Relaxed structures from a DFT study of interstitial W in In4AsP3 (P-43m)

They can include metastable forms and reference structures, such as a clean host or a free molecule. Learned potentials proposed many of the starting structures, and made any amorphous part.

A periodic cell (As6In24P18W, charge +4), relaxed in r2SCAN+rVV10:
49
Lattice="-5.9341 -5.9341 5.9341 -5.9341 5.9341 5.9341 -5.9341 0 -11.8683" pbc="T T T"
In -7.562 1.468 -7.389
As -5.99 0.014 -5.906
P -8.977 2.978 -5.928
P -8.949 -3.05 -5.821
As -11.833 -0.027 -5.829
In -10.771 -4.39 -4.359
In -10.36 1.527 -4.37
In -7.475 -1.386 -4.275
P -3 -0.028 -3.022
P -11.919 2.966 -2.961
P -12.045 -2.885 -2.836
P -8.949 0.069 -2.845
In -13.365 1.389 -1.588
In -10.405 -1.5 -1.486
In -4.38 -1.503 -1.492
In -7.32 1.532 -1.545
In -7.44 -4.254 -1.385
In -10.509 4.282 -1.346
P -8.668 3.11 -0.107
As -5.925 -0.038 -0.026
As -0.107 -0.029 -0.028
P -8.954 -2.877 0.06
As -11.769 0.292 0.279
In -13.352 -1.59 1.401
In -10.364 -4.433 1.497
In -7.366 -1.525 1.542
In -1.582 -1.521 1.505
W -13.65 1.499 1.515
In -4.434 1.509 1.489
In -9.788 1.581 1.52
In -7.326 4.537 1.517
P -11.852 2.695 2.662
P -11.828 -2.922 2.912
P -14.879 0.107 2.915
P -5.947 -3.058 2.981
P -3.002 -0.02 2.964
P -5.922 2.977 2.951
P -8.71 -0.042 3.064
In -4.59 -1.425 4.321
In -7.554 -4.43 4.426
In -10.368 -1.444 4.385
In -4.468 4.439 4.425
In -7.315 1.515 4.491
P -8.97 -2.945 5.905
As -11.833 0.092 5.889
P -8.889 2.93 5.901
In -7.537 -1.506 7.413
In -10.328 1.537 7.434
P -8.954 -0.022 8.898

A periodic cell (As6In24P18W, charge +4, atomic moments summing to 1.6 μB), relaxed in r2SCAN+rVV10:
49
Lattice="-5.9341 -5.9341 5.9341 -5.9341 5.9341 5.9341 -5.9341 0 -11.8683" pbc="T T T"
In -7.518 1.51 -7.427
As -5.904 0.066 -5.98
P -8.829 -3.052 -5.853
As -11.868 -0.032 -5.885
P -8.951 2.983 -5.941
In -10.372 1.51 -4.45
In -10.646 -4.348 -4.411
In -7.437 -1.307 -4.415
P -2.981 -0.014 -2.996
P -11.86 3.004 -3.035
P -11.984 -2.882 -2.893
P -8.929 0.067 -2.931
P -5.922 2.971 -2.923
In -13.384 1.509 -1.707
In -10.313 -1.533 -1.567
In -7.401 1.5 -1.485
In -4.322 -1.448 -1.416
In -10.438 4.331 -1.442
In -7.485 -4.355 -1.247
As -5.943 -0.031 0.008
As -0.052 0 -0.03
P -8.818 3.017 -0.025
P -8.972 -2.871 0.103
As -11.896 0.108 0.059
In -13.324 -1.66 1.462
In -1.548 -1.483 1.486
In -10.115 1.517 1.521
In -4.442 1.502 1.517
In -7.396 4.447 1.542
In -10.379 -4.419 1.554
In -7.407 -1.482 1.572
W -13.454 1.496 1.561
P -14.814 0.128 2.94
P -11.951 2.86 2.871
P -5.955 -3.017 2.986
P -8.848 -0.008 3.038
P -2.973 -0.015 2.974
P -5.929 2.963 2.978
In -4.539 -1.442 4.34
In -7.513 -4.419 4.435
In -10.361 -1.486 4.441
In -4.456 4.443 4.422
In -7.382 1.512 4.456
P -8.948 -2.973 5.937
P -8.888 2.927 5.94
As -11.849 0.009 5.958
In -7.522 -1.496 7.415
In -10.37 1.532 7.447
P -8.958 -0.012 8.88

A periodic cell (As6In24P18W, charge +2), relaxed in r2SCAN+rVV10:
49
Lattice="-5.9341 -5.9341 5.9341 -5.9341 5.9341 5.9341 -5.9341 0 -11.8683" pbc="T T T"
In -7.564 1.461 -7.406
P -8.764 -2.921 -6.046
As -11.896 -5.857 -5.854
As -11.881 -0.001 -5.853
As -5.947 0.034 -5.926
P -8.94 2.985 -5.929
In -7.46 -1.384 -4.357
In -10.339 1.516 -4.414
In -10.616 -4.243 -4.253
P -2.984 -0.079 -2.99
P -11.866 2.987 -3.032
P -8.925 0.049 -2.897
P -12.073 -2.845 -2.826
In -13.3 1.476 -1.634
In -4.478 -1.544 -1.531
In -10.42 -1.448 -1.461
In -7.374 1.54 -1.528
In -10.455 4.414 -1.496
In -7.464 -4.315 -1.396
In -16.336 -1.438 -1.444
P -8.783 3.072 -0.094
P -8.934 -2.886 0.042
As -5.938 -0.018 -0.017
As -11.851 0.176 0.169
In -10.296 -4.462 1.499
In -13.268 -1.662 1.459
In -7.391 -1.512 1.539
In -1.571 -1.478 1.499
In -9.993 1.538 1.481
In -4.433 1.501 1.523
In -7.359 4.465 1.497
W -13.859 1.52 1.55
P -11.922 2.716 2.692
P -11.764 -3.003 2.948
P -5.981 -3.044 2.978
P -14.653 -0.145 3.015
P -3.047 -0.056 3.004
P -8.776 -0.019 3.027
P -5.904 2.996 2.991
In -10.363 -1.459 4.407
In -4.583 -1.532 4.438
In -7.524 -4.461 4.45
In -7.371 1.534 4.469
P -8.955 -2.962 5.926
As -11.842 0.064 5.914
P -8.919 2.962 5.903
In -7.561 -1.473 7.433
In -10.344 1.538 7.449
P -8.952 0.025 8.932

A periodic cell (As6In24P18W, charge +2, atomic moments summing to 1.7 μB), relaxed in r2SCAN+rVV10:
49
Lattice="-5.9341 -5.9341 5.9341 -5.9341 5.9341 5.9341 -5.9341 0 -11.8683" pbc="T T T"
P -8.885 0.03 -8.864
In -7.494 1.599 -7.378
As -5.932 0.037 -5.963
P -8.899 -2.955 -5.935
As -11.866 0.038 -5.911
P -8.898 3.261 -5.937
In -10.308 1.6 -4.494
In -10.459 -4.226 -4.351
In -7.404 -1.482 -4.419
In -13.395 -1.433 -4.357
P -5.923 -2.94 -2.975
P -8.918 0.031 -3.008
P -11.819 3.035 -3.042
P -11.917 -2.896 -2.893
P -2.898 -0.028 -2.921
P -14.9 -0.034 -2.771
P -5.784 2.783 -2.812
In -7.43 -4.422 -1.577
In -13.277 1.709 -1.582
In -10.339 4.499 -1.579
In -10.347 -1.466 -1.498
In -4.408 -1.528 -1.502
In -7.483 1.441 -1.451
P -8.963 2.973 -0.055
P -8.901 -2.985 -0.035
As -5.933 -0.057 0.001
As -17.686 -0.036 -0.015
W -14.834 -0.049 -0.004
As -11.981 -0.035 0.016
In -4.384 1.445 1.449
In -7.487 4.425 1.443
In -10.272 -4.498 1.495
In -7.458 -1.53 1.502
In -1.52 -1.468 1.499
In -10.42 1.532 1.487
In -13.099 -1.695 1.737
P -14.772 -0.03 2.766
P -6.084 2.783 2.811
P -8.967 -0.029 2.919
P -5.943 -2.942 2.973
In -4.702 4.237 4.197
In -7.379 -4.404 4.449
In -4.459 -1.485 4.416
In -7.529 1.435 4.438
In -10.313 -1.51 4.49
As -11.867 0.008 5.933
P -8.837 -2.959 5.986
P -8.899 2.952 5.967
In -10.371 1.514 7.506

A periodic cell (As6In24P18W), relaxed in r2SCAN+rVV10:
49
Lattice="-5.9341 -5.9341 5.9341 -5.9341 5.9341 5.9341 -5.9341 0 -11.8683" pbc="T T T"
In -10.294 -1.609 -7.37
In -7.468 1.363 -7.427
P -8.691 -3.221 -6.138
P -8.913 2.907 -6.052
As -11.816 -5.813 -5.869
As -11.83 -0.061 -5.916
As -6.053 -0.122 -5.811
In -10.363 1.562 -4.492
In -4.436 1.368 -4.398
In -10.445 -4.203 -4.224
In -7.739 -1.456 -4.108
P -11.796 3.072 -3.094
P -2.938 -0.081 -2.96
P -5.838 2.898 -2.967
P -12.029 -2.882 -2.828
P -9.061 0.193 -2.794
In -13.28 1.445 -1.876
In -4.478 -1.6 -1.58
In -16.282 -1.415 -1.484
In -7.356 1.551 -1.484
In -10.373 4.5 -1.501
In -7.709 -4.122 -1.415
In -10.508 -1.396 -1.365
P -8.775 3.067 -0.081
As -5.925 -0.062 -0.011
As -12.026 0.212 0.148
P -9.053 -2.826 0.216
In -13.315 -1.773 1.435
In -1.51 -1.465 1.416
In -9.984 1.425 1.394
In -4.415 1.478 1.51
In -7.346 4.472 1.488
In -7.324 -1.557 1.607
W -13.657 1.792 1.824
P -14.686 -0.179 2.789
P -11.622 2.698 2.764
P -2.989 -0.082 2.947
P -5.854 -3.054 2.994
P -8.75 -0.052 3.02
P -5.874 2.999 2.964
In -7.458 -4.459 4.41
In -10.409 -1.421 4.4
In -7.349 1.522 4.434
As -11.973 0.136 5.826
P -8.967 -2.991 5.86
P -8.872 2.958 5.88
In -10.357 1.493 7.345
In -7.502 -1.582 7.354
P -8.932 -0.066 8.751

A periodic cell (As6In24P18W, atomic moments summing to 1.5 μB), relaxed in r2SCAN+rVV10:
49
Lattice="-5.9341 -5.9341 5.9341 -5.9341 5.9341 5.9341 -5.9341 0 -11.8683" pbc="T T T"
In -7.416 1.445 -7.484
In -10.251 -1.6 -7.367
P -8.696 -3.209 -5.976
P -8.888 2.925 -6.04
As -6.063 -0.077 -5.856
As -11.807 -0.047 -5.939
In -10.358 1.567 -4.48
In -10.472 -4.403 -4.416
In -4.501 1.42 -4.395
In -7.647 -1.473 -4.195
P -11.901 -2.93 -2.957
P -2.987 -0.039 -2.969
P -11.791 3.055 -3.028
P -9.007 0.143 -2.863
In -13.337 1.465 -1.805
In -4.394 -1.569 -1.468
In -7.375 1.533 -1.509
In -7.63 -4.18 -1.362
In -10.422 -1.46 -1.437
In -10.364 4.46 -1.409
As -5.936 -0.046 -0.008
As -11.965 0.13 0.044
P -8.79 3.004 -0.048
P -9.026 -2.856 0.207
In -10.115 1.46 1.435
In -13.387 -1.628 1.453
In -1.48 -1.475 1.47
In -4.423 1.476 1.496
In -7.403 4.458 1.516
In -7.372 -1.511 1.609
W -13.457 1.682 1.932
P -11.586 3.005 2.726
P -14.925 -0.132 2.786
P -11.847 -2.963 2.96
P -5.864 -3.002 2.995
P -8.835 -0.027 3.026
P -2.963 -0.046 2.951
P -5.914 2.961 2.95
In -7.48 -4.424 4.363
In -10.42 -1.446 4.431
In -7.375 1.498 4.443
As -5.952 -5.902 5.866
P -8.948 -2.988 5.873
As -11.966 0.094 5.878
P -8.844 2.93 5.954
In -7.455 -1.561 7.352
In -10.374 1.484 7.391
P -8.926 -0.081 8.772
In -10.35 -1.493 10.336

A periodic cell (As6In24P18W, charge -2), relaxed in r2SCAN+rVV10:
49
Lattice="-5.9341 -5.9341 5.9341 -5.9341 5.9341 5.9341 -5.9341 0 -11.8683" pbc="T T T"
In -7.538 1.386 -7.543
As -5.889 0.001 -6.057
P -8.711 -2.946 -6.04
P -9.007 2.77 -6.048
In -7.4 -1.447 -4.477
In -10.367 1.397 -4.448
In -10.592 -4.132 -4.17
P -2.958 -0.112 -3.071
P -5.931 -2.931 -2.978
P -8.893 -0.023 -2.953
P -11.838 2.91 -3.045
P -5.808 2.857 -3.028
P -12.146 -2.73 -2.826
In -13.441 1.411 -1.775
In -7.545 -4.409 -1.63
In -7.4 1.494 -1.551
In -4.422 -1.496 -1.495
In -10.334 4.308 -1.528
In -10.493 -1.345 -1.408
In -15.688 -0.721 -0.688
P -8.952 -2.923 -0.07
As -5.925 0.007 0.014
P -8.775 2.974 -0.001
As -11.826 0.224 0.25
W -14.162 0.849 0.984
In -13.322 -1.895 1.343
In -10.271 -4.505 1.414
In -7.454 -1.529 1.458
In -7.254 4.356 1.535
In -4.504 1.543 1.6
In -10.155 1.608 1.629
P -6.008 -3.034 2.917
P -3.064 -0.136 2.928
P -14.606 -0.327 2.978
P -8.792 -0.014 3.009
P -5.749 3.123 3.142
In -7.566 -4.491 4.349
In -4.48 -1.655 4.433
In -10.402 -1.453 4.378
In -7.284 1.541 4.376
P -9.035 -3.031 5.841
As -11.936 0.05 5.841
As -5.964 -0.104 5.938
P -8.885 2.917 5.86
As -6.13 -5.738 6.084
In -7.649 -1.521 7.316
In -10.425 1.524 7.326
In -7.485 4.372 7.392
P -9.085 -0.039 8.744

A periodic cell (As6In24P18W, charge -2, atomic moments summing to 1.5 μB), relaxed in r2SCAN+rVV10:
49
Lattice="-5.9341 -5.9341 5.9341 -5.9341 5.9341 5.9341 -5.9341 0 -11.8683" pbc="T T T"
In -7.543 1.39 -7.612
In -10.374 -1.691 -7.341
P -8.977 2.781 -6.117
As -5.94 0.034 -6.039
P -8.702 -3.108 -5.936
In -7.424 -1.464 -4.496
In -10.353 1.426 -4.506
In -4.342 1.387 -4.491
In -10.637 -4.394 -4.163
P -11.704 3.141 -3.211
P -2.926 -0.106 -3.058
P -5.896 -2.901 -3.018
P -8.937 -0.048 -2.974
P -5.805 2.799 -2.995
P -12.094 -2.804 -2.916
In -13.253 1.72 -1.868
In -7.626 -4.25 -1.71
In -4.391 -1.512 -1.508
In -10.492 -1.449 -1.45
In -7.457 1.481 -1.545
In -10.316 4.39 -1.459
In -15.594 -0.653 -0.617
As -11.934 0.259 -0.071
P -8.966 -2.909 -0.005
As -5.934 -0.016 -0.023
P -8.852 2.917 0.033
In -13.22 -1.975 1.274
In -1.563 -1.484 1.341
W -14.095 0.657 1.36
In -7.467 -1.476 1.492
In -10.307 1.503 1.539
In -7.282 4.324 1.509
In -4.562 1.522 1.615
P -5.997 -2.971 2.935
P -3.076 -0.164 2.916
P -8.928 -0.039 3.006
P -5.774 3.119 3.137
P -14.251 -0.6 3.296
In -7.615 -4.366 4.322
In -7.361 1.549 4.302
In -10.505 -1.455 4.449
As -6.142 -5.733 5.904
P -9.063 -2.981 5.922
As -5.992 -0.068 5.896
As -12.018 0.124 5.865
P -8.908 2.883 5.875
In -7.633 -1.458 7.38
In -10.444 1.489 7.395
P -8.938 0.113 8.877

A periodic cell (As6In24P18W, charge -4), relaxed in r2SCAN+rVV10:
49
Lattice="-5.9341 -5.9341 5.9341 -5.9341 5.9341 5.9341 -5.9341 0 -11.8683" pbc="T T T"
In -7.48 -1.49 -10.308
In -7.47 1.651 -7.463
In -10.359 -1.545 -7.323
As -5.83 0.099 -6.163
P -8.947 -3.192 -5.907
P -8.973 3 -5.894
In -7.652 -1.175 -4.863
In -10.481 1.59 -4.353
In -4.425 1.358 -4.341
In -10.441 -4.938 -3.938
P -5.862 -2.588 -3.622
P -11.982 -2.956 -3.095
P -8.941 0.075 -3.033
P -5.951 2.892 -3.027
P -14.874 -0.013 -2.871
P -11.921 3.04 -2.884
P -3.089 -0.152 -2.779
In -9.574 -2.348 -2.262
In -10.096 4.718 -1.903
In -7.522 1.598 -1.518
In -13.257 1.417 -1.44
In -4.753 -1.768 -1.336
In -6.928 -3.74 -1.046
As -11.531 -0.301 -0.467
P -9.047 3.04 -0.091
As -0.068 0.019 0.016
As -6.056 0.081 0.061
P -9.042 -2.874 0.244
In -13.158 -1.455 1.238
In -10.546 1.395 1.262
In -4.495 1.531 1.549
In -7.595 -1.361 1.646
In -7.617 4.364 1.561
W -13.687 1.948 2.142
P -6.022 -2.916 3.032
P -3.028 0.022 3.024
P -6.027 2.955 3.021
P -9.112 0.131 3.062
P -13.644 -0.039 3.284
In -7.543 -4.432 4.447
In -10.575 -1.474 4.432
In -7.544 1.532 4.505
In -4.519 4.426 4.465
P -9.015 -2.927 5.926
As -5.987 0.02 5.967
As -11.961 -0.023 6.115
P -8.95 2.94 6.079
In -7.555 -1.472 7.443
In -10.416 1.467 7.584

A periodic cell (As6In24P18W, charge +6), relaxed in r2SCAN+rVV10:
49
Lattice="-5.9341 -5.9341 5.9341 -5.9341 5.9341 5.9341 -5.9341 0 -11.8683" pbc="T T T"
In -7.517 1.484 -7.46
As -5.886 0.087 -5.992
P -8.951 2.95 -5.976
As -11.871 -0.047 -5.894
P -8.772 -3.082 -5.806
In -10.373 1.488 -4.476
In -10.659 -4.4 -4.419
In -7.438 -1.24 -4.428
In -4.423 1.491 -4.364
P -11.828 3.011 -3.054
P -2.947 -0.023 -3.001
P -11.979 -2.905 -2.913
P -8.944 0.076 -2.919
P -5.894 2.953 -2.918
In -13.381 1.521 -1.779
In -10.241 -1.641 -1.637
In -7.381 1.483 -1.489
In -4.231 -1.392 -1.351
In -10.492 4.257 -1.361
In -7.453 -4.389 -1.217
As -5.94 -0.044 0.001
P -8.795 3.009 -0.025
P -8.965 -2.901 0.099
As -11.951 0.099 0.079
In -13.374 -1.767 1.503
In -1.537 -1.488 1.465
W -13.364 1.489 1.494
In -10.083 1.518 1.519
In -4.431 1.498 1.494
In -7.405 -1.491 1.554
In -7.368 4.435 1.557
P -14.712 0.145 2.847
P -12.004 2.852 2.843
P -2.961 -0.029 2.945
P -5.955 -3.026 2.959
P -8.85 -0.017 3.026
P -5.899 2.948 2.967
In -4.593 -1.393 4.262
In -7.493 -4.409 4.426
In -10.336 -1.501 4.434
In -7.36 1.508 4.431
P -8.934 -2.984 5.924
P -8.857 2.902 5.931
As -5.97 5.91 5.871
As -11.816 -0.026 5.956
In -7.519 -1.508 7.397
In -10.363 1.542 7.429
P -8.956 -0.018 8.864
In -10.371 -1.505 10.338

A periodic cell (As6In24P18W, charge -3, atomic moments summing to 0.8 μB), relaxed in r2SCAN+rVV10:
49
Lattice="-5.9341 -5.9341 5.9341 -5.9341 5.9341 5.9341 -5.9341 0 -11.8683" pbc="T T T"
P -8.974 -0.013 -8.807
In -7.482 1.62 -7.449
In -10.33 -1.595 -7.244
As -5.761 0.142 -6.146
P -8.973 3.02 -5.924
P -8.708 -3 -5.848
In -7.359 -1.184 -4.635
In -10.41 1.543 -4.419
In -10.49 -4.972 -4.155
P -5.903 -2.798 -3.216
P -11.999 -3.024 -3.139
P -8.904 0.057 -3.022
P -11.998 2.927 -3.028
P -3.014 0.002 -2.947
P -14.856 -0.01 -2.813
In -9.633 -2.354 -2.294
In -10.329 4.604 -1.963
In -7.517 1.635 -1.562
In -4.528 -1.495 -1.498
In -13.25 1.44 -1.412
In -7.111 -4.083 -1.036
As -11.557 -0.235 -0.34
As -0.167 -0.071 -0.065
P -9.07 3.052 -0.122
As -6.03 0.063 -0.011
P -8.882 -2.795 0.215
In -13.417 -1.179 1.253
In -10.471 1.461 1.329
In -10.366 -4.381 1.534
In -1.638 -1.518 1.527
In -4.474 1.476 1.537
In -7.594 4.399 1.453
In -7.485 -1.329 1.682
W -13.853 1.711 2.275
P -11.969 -2.901 2.826
P -6.055 2.931 2.938
P -9.047 0.116 3.049
P -5.97 -2.906 3.07
P -13.974 -0.176 3.561
In -7.541 -4.384 4.448
In -10.533 -1.499 4.375
In -4.549 4.373 4.409
In -7.524 1.534 4.498
P -9.025 -2.927 5.933
As -5.991 0.004 5.961
P -9.041 2.958 5.986
As -11.768 -0.026 6.16
In -7.556 -1.469 7.459
In -10.34 1.514 7.658

A periodic cell (As6In24P18W, charge -1, atomic moments summing to 0.7 μB), relaxed in r2SCAN+rVV10:
49
Lattice="-5.9341 -5.9341 5.9341 -5.9341 5.9341 5.9341 -5.9341 0 -11.8683" pbc="T T T"
In -10.308 -1.626 -7.384
In -7.455 1.381 -7.436
P -8.63 -3.067 -6.137
P -8.907 2.91 -6.044
As -11.799 -5.813 -5.86
As -11.83 -0.066 -5.927
As -6.047 -0.115 -5.82
In -10.37 1.561 -4.494
In -4.434 1.379 -4.417
In -10.385 -4.227 -4.238
In -7.706 -1.445 -4.134
P -11.802 3.044 -3.071
P -2.94 -0.071 -2.964
P -5.84 2.895 -2.972
P -12.015 -2.896 -2.873
P -9.044 0.199 -2.819
In -13.312 1.461 -1.817
In -4.455 -1.618 -1.578
In -16.302 -1.444 -1.481
In -7.368 1.559 -1.482
In -10.376 4.511 -1.509
In -7.718 -4.162 -1.43
In -10.491 -1.405 -1.407
P -8.797 3.06 -0.075
As -5.92 -0.064 -0.029
As -12.007 0.161 0.127
P -9.05 -2.831 0.194
In -1.489 -1.468 1.444
In -10.035 1.438 1.408
In -13.347 -1.74 1.474
In -4.422 1.472 1.498
In -7.358 4.471 1.477
In -7.347 -1.551 1.58
W -13.631 1.787 1.808
P -11.634 2.758 2.761
P -14.665 -0.193 2.902
P -2.991 -0.073 2.948
P -5.88 -3.051 2.968
P -8.774 -0.061 3.014
P -5.899 2.977 2.962
In -7.445 -4.465 4.411
In -10.418 -1.435 4.404
In -7.372 1.504 4.444
As -11.975 0.132 5.818
P -8.957 -2.995 5.862
P -8.863 2.95 5.915
In -7.506 -1.564 7.366
In -10.365 1.472 7.357
P -8.942 -0.07 8.787

A periodic cell (As6In24P18W, charge -1, atomic moments summing to 2.2 μB), relaxed in r2SCAN+rVV10:
49
Lattice="-5.9341 -5.9341 5.9341 -5.9341 5.9341 5.9341 -5.9341 0 -11.8683" pbc="T T T"
In -7.398 1.478 -7.481
In -10.234 -1.57 -7.387
P -8.808 -3.216 -6.018
As -11.82 -0.056 -5.951
P -8.912 2.917 -6.024
As -6.058 -0.069 -5.882
In -10.401 1.566 -4.472
In -10.405 -4.465 -4.399
In -4.481 1.395 -4.4
In -7.706 -1.43 -4.261
P -11.861 -2.949 -2.979
P -11.836 3.02 -2.993
P -2.971 -0.032 -2.931
P -9.02 0.17 -2.864
In -13.364 1.431 -1.743
In -7.373 1.541 -1.503
In -10.36 4.469 -1.452
In -7.502 -4.074 -1.418
In -4.391 -1.596 -1.439
In -10.389 -1.477 -1.442
P -8.827 2.983 -0.054
As -5.947 -0.053 -0.002
As -11.975 0.043 0.041
As -0.017 0.001 -0.032
P -9.002 -2.885 0.195
In -10.19 1.447 1.44
In -13.435 -1.635 1.499
In -1.498 -1.498 1.496
In -4.44 1.483 1.485
In -7.453 4.456 1.5
In -7.395 -1.518 1.614
W -13.358 1.799 1.864
P -11.51 3.183 2.63
P -14.811 -0.062 2.91
P -2.959 -0.008 2.942
P -5.944 2.958 2.939
P -11.837 -2.981 2.953
P -5.853 -2.996 2.992
P -8.861 -0.024 3.023
In -7.439 -4.426 4.38
In -10.427 -1.457 4.437
In -7.396 1.495 4.44
In -4.44 4.419 4.404
P -8.937 -2.995 5.871
As -11.982 0.082 5.869
P -8.848 2.901 5.986
In -7.441 -1.582 7.358
In -10.386 1.434 7.405
P -8.923 -0.116 8.787

A periodic cell (As6In24P18W, charge +1, atomic moments summing to 0.8 μB), relaxed in r2SCAN+rVV10:
49
Lattice="-5.9341 -5.9341 5.9341 -5.9341 5.9341 5.9341 -5.9341 0 -11.8683" pbc="T T T"
In -7.426 1.417 -7.458
In -10.285 -1.538 -7.358
P -8.746 -3.239 -6.02
P -8.899 2.923 -6.048
As -11.832 -0.032 -5.911
As -6.063 -0.089 -5.812
In -10.364 1.578 -4.48
In -10.516 -4.417 -4.44
In -4.482 1.43 -4.393
In -7.672 -1.453 -4.127
P -2.974 -0.039 -2.981
P -11.818 3.055 -3.037
P -11.896 -2.955 -2.928
P -9.034 0.174 -2.834
In -13.335 1.439 -1.814
In -4.412 -1.547 -1.503
In -7.365 1.554 -1.506
In -10.444 -1.441 -1.419
In -10.41 4.462 -1.421
In -7.635 -4.125 -1.35
As -0.039 0.001 -0.066
P -8.788 3.041 -0.069
As -5.939 -0.047 -0.019
As -11.976 0.158 0.083
P -9.03 -2.825 0.218
In -13.369 -1.662 1.429
In -10.019 1.424 1.404
In -1.522 -1.492 1.457
In -4.422 1.475 1.486
In -7.384 4.472 1.501
In -7.322 -1.533 1.618
W -13.513 1.77 1.889
P -14.821 -0.093 2.798
P -11.555 2.79 2.809
P -5.907 2.966 2.936
P -11.829 -2.958 2.96
P -5.824 -3.021 3.015
P -8.786 -0.052 3.022
P -2.968 -0.047 2.952
In -7.478 -4.422 4.366
In -10.405 -1.431 4.428
In -7.368 1.513 4.432
P -8.945 -2.989 5.872
As -11.973 0.114 5.852
P -8.871 2.936 5.916
In -7.452 -1.589 7.368
In -10.366 1.48 7.372
P -8.919 -0.086 8.758
In -10.35 -1.488 10.322

A periodic cell (As6In24P18W, charge +1, atomic moments summing to 2.3 μB), relaxed in r2SCAN+rVV10:
49
Lattice="-5.9341 -5.9341 5.9341 -5.9341 5.9341 5.9341 -5.9341 0 -11.8683" pbc="T T T"
In -7.521 1.463 -7.44
P -8.682 -2.862 -6.097
As -5.884 0.073 -5.956
P -8.922 2.961 -5.959
As -11.898 -0.019 -5.898
As -11.858 -5.849 -5.85
In -10.35 1.504 -4.468
In -7.459 -1.304 -4.435
In -10.492 -4.241 -4.283
P -11.828 3.002 -3.081
P -2.947 -0.064 -2.957
P -12.043 -2.873 -2.89
P -8.945 0.047 -2.925
P -5.851 2.879 -2.941
In -13.304 1.525 -1.691
In -10.413 4.452 -1.562
In -10.426 -1.478 -1.497
In -4.457 -1.53 -1.509
In -7.436 1.519 -1.483
In -16.329 -1.448 -1.445
In -7.48 -4.42 -1.321
P -8.943 -2.9 0.039
As -5.943 -0.007 0.008
P -8.882 3.037 -0.048
As -11.938 0.089 0.079
In -10.277 -4.459 1.536
In -13.289 -1.712 1.503
In -7.433 -1.488 1.535
In -1.549 -1.47 1.487
In -10.224 1.522 1.48
In -4.436 1.5 1.542
In -7.399 4.416 1.512
W -13.752 1.662 1.643
P -11.938 2.885 2.876
P -5.997 -3.014 2.967
P -14.589 -0.157 3.033
P -3.029 -0.057 2.995
P -8.874 0.01 2.997
P -5.918 2.981 3.005
In -4.535 -1.563 4.442
In -10.373 -1.492 4.416
In -7.483 -4.454 4.458
In -7.421 1.521 4.452
P -8.952 -2.977 5.93
P -8.911 2.965 5.931
As -11.82 0.01 5.974
In -7.553 -1.48 7.422
In -10.352 1.541 7.47
P -8.948 0.013 8.92

A periodic cell (As6In24P18W, charge +1, atomic moments summing to 3.6 μB), relaxed in r2SCAN+rVV10:
49
Lattice="-5.9341 -5.9341 5.9341 -5.9341 5.9341 5.9341 -5.9341 0 -11.8683" pbc="T T T"
In -7.46 1.498 -7.451
P -8.898 -2.984 -5.962
As -5.913 0.021 -5.965
P -8.917 2.953 -5.956
As -11.862 -0.024 -5.926
In -10.49 -4.413 -4.423
In -7.443 -1.387 -4.422
In -10.368 1.507 -4.447
P -8.914 0.039 -2.95
P -2.959 -0.006 -2.98
P -11.854 2.978 -2.998
P -5.915 2.953 -2.96
P -11.91 -2.941 -2.95
In -13.371 1.5 -1.608
In -10.334 -1.528 -1.537
In -4.376 -1.488 -1.471
In -7.413 1.505 -1.5
In -10.369 4.389 -1.492
In -7.445 -4.403 -1.389
P -8.922 -2.94 0.038
As -11.871 0.015 0.011
As -5.933 -0.017 0.003
P -8.858 2.978 -0.014
In -10.359 -4.439 1.517
In -13.375 -1.596 1.502
In -7.421 -1.509 1.527
In -10.247 1.501 1.507
In -4.429 1.503 1.502
In -7.422 4.426 1.52
W -13.456 1.622 1.608
P -5.933 -2.992 2.961
P -14.835 -0.005 2.953
P -8.87 -0.016 2.989
P -2.962 -0.006 2.95
P -11.822 2.963 2.961
P -5.927 2.958 2.968
In -7.453 -4.426 4.417
In -10.355 -1.508 4.42
In -4.448 -1.491 4.386
In -7.413 1.5 4.435
In -4.43 4.427 4.42
P -8.911 -2.979 5.923
As -11.853 -0.018 5.938
P -8.887 2.937 5.939
As -5.957 5.918 5.911
In -7.467 -1.513 7.419
In -10.361 1.502 7.437
In -7.451 4.423 7.43
P -8.916 -0.021 8.881

A periodic cell (As6In24P18W, charge +3, atomic moments summing to 0.7 μB), relaxed in r2SCAN+rVV10:
49
Lattice="-5.9341 -5.9341 5.9341 -5.9341 5.9341 5.9341 -5.9341 0 -11.8683" pbc="T T T"
In -7.545 1.47 -7.399
P -8.929 -3.025 -5.909
As -6.001 0.01 -5.889
P -8.953 2.99 -5.935
As -11.853 -0.004 -5.829
In -10.68 -4.349 -4.37
In -10.34 1.533 -4.388
In -7.496 -1.418 -4.286
P -3.004 -0.047 -3.009
P -11.899 2.972 -2.986
P -8.938 0.067 -2.86
P -12.006 -2.896 -2.84
In -13.376 1.455 -1.596
In -4.436 -1.529 -1.515
In -10.43 -1.44 -1.458
In -7.336 1.545 -1.543
In -7.463 -4.267 -1.394
In -10.501 4.365 -1.413
P -8.714 3.112 -0.12
As -5.938 -0.033 -0.02
As -0.082 -0.01 0.003
P -8.953 -2.869 0.051
As -11.811 0.256 0.244
In -13.342 -1.595 1.449
In -10.347 -4.44 1.49
In -7.369 -1.539 1.549
In -1.58 -1.514 1.506
W -13.689 1.513 1.549
In -4.429 1.499 1.497
In -9.834 1.552 1.486
In -7.346 4.514 1.505
P -11.841 2.682 2.668
P -11.803 -2.939 2.925
P -5.944 -3.062 2.989
P -14.831 0.026 2.958
P -3.014 -0.033 2.983
P -5.92 2.979 2.952
P -8.719 -0.039 3.053
In -7.544 -4.448 4.433
In -4.59 -1.455 4.375
In -10.364 -1.442 4.399
In -4.469 4.449 4.435
In -7.337 1.528 4.484
P -8.958 -2.95 5.915
As -11.843 0.09 5.896
P -8.908 2.943 5.899
In -7.517 -1.516 7.432
In -10.323 1.521 7.441
P -8.936 -0.021 8.908
